Relaxed structures: P213 PdGa(100) on Pm-3m TbZn(100)

5 cells of PdGa(100) on 9 of TbZn(100), with [02-1] along [010]; the film is strained by −2.7% and −2.7% in the plane and +3.0% along its normal. The learned potential PET-MAD placed the film on the substrate, for up to three pairs of terminations. DFT then relaxed up to 6 Å on each side of the interface, with the rest of the substrate held and the rest of the film rigid, and the same atoms of each slab alone.

The interface (50 Ga, 50 Pd, 36 Tb and 36 Zn atoms), relaxed in r2SCAN+rVV10:
172
Lattice="10.6387 0 0 0 10.6387 0 0 0 38.4" pbc="T T F"
Zn 1.774 1.769 6.525
Zn 5.32 1.769 6.525
Zn 8.867 1.769 6.525
Zn 1.774 5.316 6.525
Zn 5.32 5.316 6.525
Zn 8.867 5.316 6.525
Zn 1.774 8.862 6.525
Zn 5.32 8.862 6.525
Zn 8.867 8.862 6.525
Tb 3.544 3.541 8.134
Tb 7.091 3.541 8.134
Tb 10.637 3.541 8.134
Tb 3.544 7.088 8.134
Tb 7.091 7.088 8.134
Tb 10.637 7.088 8.134
Tb 3.544 10.634 8.134
Tb 7.091 10.634 8.134
Tb 10.637 10.634 8.134
Zn 1.776 1.774 9.926
Zn 5.322 1.774 9.926
Zn 8.868 1.774 9.926
Zn 1.776 5.321 9.926
Zn 5.322 5.321 9.926
Zn 8.868 5.321 9.926
Zn 1.776 8.867 9.926
Zn 5.322 8.867 9.926
Zn 8.868 8.867 9.926
Tb 0 0 11.694
Tb 3.546 0 11.694
Tb 7.093 0 11.694
Tb 0 3.546 11.694
Tb 3.546 3.546 11.694
Tb 7.093 3.546 11.694
Tb 0 7.093 11.694
Tb 3.546 7.093 11.694
Tb 7.093 7.093 11.694
Zn 1.773 1.773 13.467
Zn 5.319 1.773 13.467
Zn 8.866 1.773 13.467
Zn 1.773 5.319 13.467
Zn 5.319 5.319 13.467
Zn 8.866 5.319 13.467
Zn 1.773 8.866 13.467
Zn 5.319 8.866 13.467
Zn 8.866 8.866 13.467
Tb 3.611 7.07 15.126
Tb 7.082 10.571 15.077
Tb 0.063 3.585 15.235
Tb 7.096 3.718 15.199
Tb 10.568 7.047 15.165
Tb 10.593 0.055 15.285
Tb 3.585 3.466 15.314
Tb 7.068 7.114 15.287
Tb 3.511 10.611 15.298
Zn 8.641 1.843 16.599
Zn 1.677 8.726 16.675
Zn 5.547 1.757 16.771
Zn 1.821 5.416 16.769
Zn 5.178 5.408 17.018
Zn 5.471 9.066 16.986
Zn 1.871 1.724 17.125
Zn 9.005 8.591 17.051
Zn 8.778 5.344 17.194
Tb 7.586 0.033 18.544
Tb 10.156 2.987 18.619
Tb 3.545 7.605 18.582
Tb 6.73 3.675 18.858
Tb 0.214 6.615 18.905
Tb 6.957 7.139 18.861
Tb 0.429 10.059 18.884
Tb 2.931 4.002 19.042
Tb 4.179 0.63 19.074
Pd 8.775 5.33 20.278
Ga 8.916 8.121 20.749
Pd 0.636 1.307 20.8
Ga 4.717 5.749 20.781
Pd 6.839 9.563 20.927
Ga 6.728 1.5 20.964
Pd 4.845 3.145 20.996
Ga 0.451 4.035 20.993
Pd 2.468 7.235 20.982
Ga 2.51 9.899 20.966
Ga 9.114 0.171 21.645
Ga 4.729 8.512 21.637
Pd 8.933 2.717 21.698
Ga 2.72 2.216 21.785
Ga 6.991 4.402 21.871
Ga 0.22 6.559 21.916
Pd 6.81 6.888 21.879
Pd 0.376 9.049 21.889
Pd 4.623 0.413 22.02
Pd 2.619 4.743 22.027
Pd 2.053 0.327 23.345
Pd 8.483 8.87 23.307
Ga 0.13 2.001 23.374
Pd 6.369 2.425 23.378
Pd 10.583 4.583 23.436
Pd 4.236 6.727 23.36
Ga 4.481 4.117 23.489
Ga 8.651 6.27 23.467
Ga 2.292 8.373 23.46
Ga 6.566 10.476 23.469
Ga 8.463 3.452 24.319
Ga 6.334 7.748 24.31
Ga 10.558 9.862 24.337
Pd 8.639 0.948 24.381
Ga 4.174 1.328 24.384
Pd 2.236 3.05 24.402
Pd 6.527 5.215 24.434
Ga 2.086 5.595 24.375
Pd 0.114 7.339 24.439
Pd 4.369 9.433 24.442
Pd 0.558 1.144 25.845
Ga 6.735 1.603 25.933
Pd 4.832 3.265 25.878
Pd 9.085 5.382 25.878
Ga 4.604 5.873 25.934
Pd 2.7 7.52 25.885
Ga 8.844 7.996 25.93
Pd 6.962 9.645 25.876
Ga 2.456 10.124 25.925
Ga 0.353 3.723 25.951
Ga 9.103 0.138 26.856
Pd 4.648 0.531 26.919
Ga 2.72 2.266 26.856
Pd 8.904 2.659 26.919
Ga 6.975 4.394 26.856
Pd 2.52 4.787 26.919
Ga 0.592 6.521 26.856
Pd 6.776 6.914 26.919
Ga 4.848 8.649 26.856
Pd 0.393 9.042 26.919
Pd 2.098 0.298 28.36
Ga 0.203 1.969 28.424
Pd 6.353 2.426 28.36
Ga 4.458 4.097 28.424
Pd 10.609 4.553 28.36
Ga 8.714 6.224 28.424
Pd 4.225 6.681 28.36
Ga 2.331 8.352 28.424
Pd 8.481 8.809 28.36
Ga 6.586 10.48 28.424
Pd 8.672 0.914 29.335
Pd 2.289 3.042 29.335
Pd 6.545 5.169 29.335
Pd 0.162 7.297 29.335
Pd 4.417 9.425 29.335
Ga 4.216 1.306 29.371
Ga 8.472 3.433 29.371
Ga 2.089 5.561 29.371
Ga 6.344 7.689 29.371
Ga 10.6 9.816 29.371
Pd 0.6 1.14 30.847
Pd 4.855 3.268 30.847
Pd 9.111 5.396 30.847
Pd 2.728 7.523 30.847
Pd 6.983 9.651 30.847
Ga 6.737 1.574 31.047
Ga 0.354 3.701 31.047
Ga 4.609 5.829 31.047
Ga 8.865 7.957 31.047
Ga 2.482 10.085 31.047
Ga 9.159 0.019 31.842
Pd 4.647 0.436 31.776
Ga 2.775 2.147 31.842
Pd 8.902 2.564 31.776
Ga 7.031 4.275 31.842
Pd 2.519 4.692 31.776
Ga 0.647 6.403 31.842
Pd 6.774 6.819 31.776
Ga 4.903 8.53 31.842
Pd 0.391 8.947 31.776

The strained slab of P213 PdGa(100) alone (50 Ga and 50 Pd atoms), relaxed in r2SCAN+rVV10:
100
Lattice="10.6387 0 0 0 10.6387 0 0 0 24" pbc="T T F"
Pd 0.662 1.118 6.633
Ga 6.796 1.496 6.612
Pd 4.918 3.246 6.633
Ga 0.413 3.623 6.612
Pd 9.173 5.373 6.633
Ga 4.669 5.751 6.612
Pd 2.79 7.501 6.633
Ga 8.924 7.879 6.612
Pd 7.045 9.629 6.633
Ga 2.541 10.007 6.612
Ga 9.147 0.14 7.375
Ga 2.764 2.268 7.374
Ga 7.019 4.396 7.374
Ga 0.636 6.524 7.375
Ga 4.891 8.651 7.374
Pd 4.638 0.513 7.52
Pd 8.894 2.641 7.52
Pd 2.51 4.769 7.52
Pd 6.766 6.897 7.52
Pd 0.383 9.024 7.52
Pd 2.108 0.333 9.021
Pd 6.364 2.461 9.021
Pd 10.619 4.589 9.021
Pd 4.236 6.716 9.021
Pd 8.492 8.844 9.021
Ga 0.169 1.979 9.067
Ga 4.424 4.107 9.066
Ga 8.68 6.234 9.067
Ga 2.297 8.362 9.067
Ga 6.552 10.49 9.066
Pd 8.633 0.935 10.016
Ga 4.212 1.334 9.973
Pd 2.25 3.063 10.016
Ga 8.468 3.462 9.973
Pd 6.505 5.191 10.016
Ga 2.085 5.59 9.973
Pd 0.122 7.318 10.016
Ga 6.34 7.718 9.973
Pd 4.378 9.446 10.016
Ga 10.596 9.845 9.973
Pd 0.547 1.15 11.489
Ga 6.713 1.621 11.537
Pd 4.803 3.278 11.489
Ga 0.33 3.749 11.537
Pd 9.059 5.406 11.489
Ga 4.585 5.877 11.537
Pd 2.675 7.534 11.489
Ga 8.841 8.005 11.537
Pd 6.931 9.661 11.489
Ga 2.458 10.132 11.537
Ga 9.082 0.147 12.462
Pd 4.627 0.54 12.525
Ga 2.698 2.275 12.462
Pd 8.882 2.667 12.525
Ga 6.954 4.402 12.462
Pd 2.499 4.795 12.525
Ga 0.571 6.53 12.462
Pd 6.754 6.923 12.525
Ga 4.826 8.658 12.462
Pd 0.371 9.05 12.525
Pd 2.076 0.307 13.966
Ga 0.181 1.977 14.03
Pd 6.332 2.434 13.966
Ga 4.437 4.105 14.03
Pd 10.587 4.562 13.966
Ga 8.692 6.233 14.03
Pd 4.204 6.69 13.966
Ga 2.309 8.361 14.03
Pd 8.459 8.818 13.966
Ga 6.565 10.488 14.03
Pd 8.651 0.922 14.941
Pd 2.268 3.05 14.941
Pd 6.523 5.178 14.941
Pd 0.14 7.306 14.941
Pd 4.396 9.433 14.941
Ga 4.195 1.314 14.977
Ga 8.45 3.442 14.977
Ga 2.067 5.569 14.977
Ga 6.323 7.697 14.977
Ga 10.578 9.825 14.977
Pd 0.578 1.149 16.453
Pd 4.834 3.276 16.453
Pd 9.089 5.404 16.453
Pd 2.706 7.532 16.453
Pd 6.962 9.66 16.453
Ga 6.716 1.582 16.653
Ga 0.333 3.71 16.653
Ga 4.588 5.838 16.653
Ga 8.844 7.965 16.653
Ga 2.46 10.093 16.653
Ga 9.137 0.028 17.448
Pd 4.625 0.445 17.382
Ga 2.754 2.156 17.448
Pd 8.881 2.573 17.382
Ga 7.009 4.284 17.448
Pd 2.497 4.7 17.382
Ga 0.626 6.411 17.448
Pd 6.753 6.828 17.382
Ga 4.882 8.539 17.448
Pd 0.37 8.956 17.382

The interface (50 Ga, 50 Pd, 36 Tb and 36 Zn atoms), relaxed in r2SCAN+rVV10:
172
Lattice="10.6387 0 0 0 10.6387 0 0 0 38.4" pbc="T T F"
Tb 3.543 3.541 6.89
Tb 7.09 3.541 6.89
Tb 10.636 3.541 6.89
Tb 3.543 7.087 6.89
Tb 7.09 7.087 6.89
Tb 10.636 7.087 6.89
Tb 3.543 10.633 6.89
Tb 7.09 10.633 6.89
Tb 10.636 10.633 6.89
Zn 1.772 1.773 8.526
Zn 5.318 1.773 8.526
Zn 8.864 1.773 8.526
Zn 1.772 5.319 8.526
Zn 5.318 5.319 8.526
Zn 8.864 5.319 8.526
Zn 1.772 8.865 8.526
Zn 5.318 8.865 8.526
Zn 8.864 8.865 8.526
Tb 0 0 10.371
Tb 3.546 0 10.371
Tb 7.092 0 10.371
Tb 0 3.546 10.371
Tb 3.546 3.546 10.371
Tb 7.092 3.546 10.371
Tb 0 7.092 10.371
Tb 3.546 7.092 10.371
Tb 7.092 7.092 10.371
Zn 1.773 1.773 12.135
Zn 5.319 1.773 12.135
Zn 8.866 1.773 12.135
Zn 1.773 5.319 12.135
Zn 5.319 5.319 12.135
Zn 8.866 5.319 12.135
Zn 1.773 8.866 12.135
Zn 5.319 8.866 12.135
Zn 8.866 8.866 12.135
Tb 0 0 13.908
Tb 3.546 0 13.908
Tb 7.093 0 13.908
Tb 0 3.546 13.908
Tb 3.546 3.546 13.908
Tb 7.093 3.546 13.908
Tb 0 7.093 13.908
Tb 3.546 7.093 13.908
Tb 7.093 7.093 13.908
Zn 8.816 1.791 15.506
Zn 1.705 8.739 15.539
Zn 5.365 8.796 15.602
Zn 5.225 1.808 15.658
Zn 1.928 1.991 15.667
Zn 1.814 5.265 15.687
Zn 8.777 8.785 15.69
Zn 5.426 5.368 15.782
Zn 8.734 5.373 15.816
Tb 10.634 0.117 17.046
Tb 3.406 10.572 17.094
Tb 0.098 3.476 17.413
Tb 7.124 3.078 17.542
Tb 10.603 7.136 17.514
Tb 3.417 7.157 17.461
Tb 7 10.541 17.599
Tb 3.814 3.807 17.871
Tb 6.905 7.344 17.897
Zn 8.675 5.274 18.356
Zn 2.09 1.744 18.835
Zn 1.302 9.129 18.997
Zn 4.689 1.222 19.171
Zn 9.123 1.455 19.188
Zn 4.838 9.226 19.25
Zn 9.376 9.411 19.17
Zn 1.551 5.268 19.266
Zn 6.426 5.011 19.383
Pd 2.684 7.388 20.348
Pd 0.6 0.649 20.48
Ga 6.926 1.363 20.46
Ga 4.494 5.771 20.485
Ga 8.976 7.389 20.466
Pd 7.118 9.261 20.467
Ga 0.632 3.201 20.558
Pd 5.079 3.183 20.624
Pd 9.433 4.89 20.579
Ga 2.801 9.989 20.659
Ga 2.965 1.977 21.516
Pd 6.902 6.525 21.543
Pd 4.926 0.234 21.644
Ga 7.264 4.042 21.633
Pd 2.651 4.47 21.606
Ga 0.732 6.236 21.569
Ga 5.031 8.294 21.585
Pd 0.457 8.69 21.555
Ga 9.13 10.45 21.589
Pd 9.09 2.301 21.655
Pd 2.231 0.018 23.026
Pd 0.127 4.234 23.044
Pd 4.303 6.405 23.047
Pd 8.606 8.45 23.006
Ga 0.342 1.631 23.108
Pd 6.497 2.119 23.053
Ga 4.574 3.815 23.131
Ga 8.829 5.88 23.096
Ga 2.418 8.075 23.087
Ga 6.739 10.132 23.146
Ga 6.463 7.369 24.017
Ga 0.072 9.509 24.025
Pd 8.775 0.6 24.132
Ga 4.343 1.01 24.055
Pd 2.396 2.738 24.11
Ga 8.611 3.119 24.082
Pd 6.639 4.862 24.115
Ga 2.204 5.255 24.066
Pd 0.253 6.994 24.089
Pd 4.508 9.128 24.101
Pd 0.704 0.798 25.545
Pd 2.815 7.2 25.543
Ga 6.849 1.269 25.612
Pd 4.958 2.938 25.555
Ga 0.47 3.403 25.604
Pd 9.212 5.066 25.552
Ga 4.719 5.546 25.602
Ga 8.98 7.655 25.605
Pd 7.085 9.298 25.555
Ga 2.594 9.789 25.601
Ga 2.848 1.933 26.539
Ga 7.103 4.061 26.539
Ga 0.72 6.189 26.539
Ga 4.975 8.316 26.539
Ga 9.231 10.444 26.539
Pd 4.776 0.198 26.602
Pd 9.031 2.326 26.602
Pd 2.648 4.454 26.602
Pd 6.904 6.581 26.602
Pd 0.52 8.709 26.602
Pd 6.481 2.093 28.044
Pd 0.098 4.221 28.044
Pd 4.353 6.348 28.044
Pd 8.609 8.476 28.044
Pd 2.225 10.604 28.044
Ga 0.331 1.636 28.107
Ga 4.586 3.764 28.107
Ga 8.842 5.891 28.107
Ga 2.458 8.019 28.107
Ga 6.714 10.147 28.107
Pd 8.8 0.581 29.018
Pd 2.417 2.709 29.018
Pd 6.673 4.836 29.018
Pd 0.289 6.964 29.018
Pd 4.545 9.092 29.018
Ga 4.344 0.973 29.054
Ga 8.6 3.1 29.054
Ga 2.216 5.228 29.054
Ga 6.472 7.356 29.054
Ga 0.089 9.483 29.054
Pd 0.728 0.807 30.53
Pd 4.983 2.935 30.53
Pd 9.239 5.063 30.53
Pd 2.855 7.191 30.53
Pd 7.111 9.318 30.53
Ga 6.865 1.241 30.73
Ga 0.482 3.369 30.73
Ga 4.737 5.496 30.73
Ga 8.993 7.624 30.73
Ga 2.61 9.752 30.73
Pd 4.774 0.103 31.46
Ga 2.903 1.814 31.525
Pd 9.03 2.231 31.46
Ga 7.159 3.942 31.525
Pd 2.647 4.359 31.46
Ga 0.775 6.07 31.525
Pd 6.902 6.487 31.46
Ga 5.031 8.197 31.525
Pd 0.519 8.614 31.46
Ga 9.286 10.325 31.525
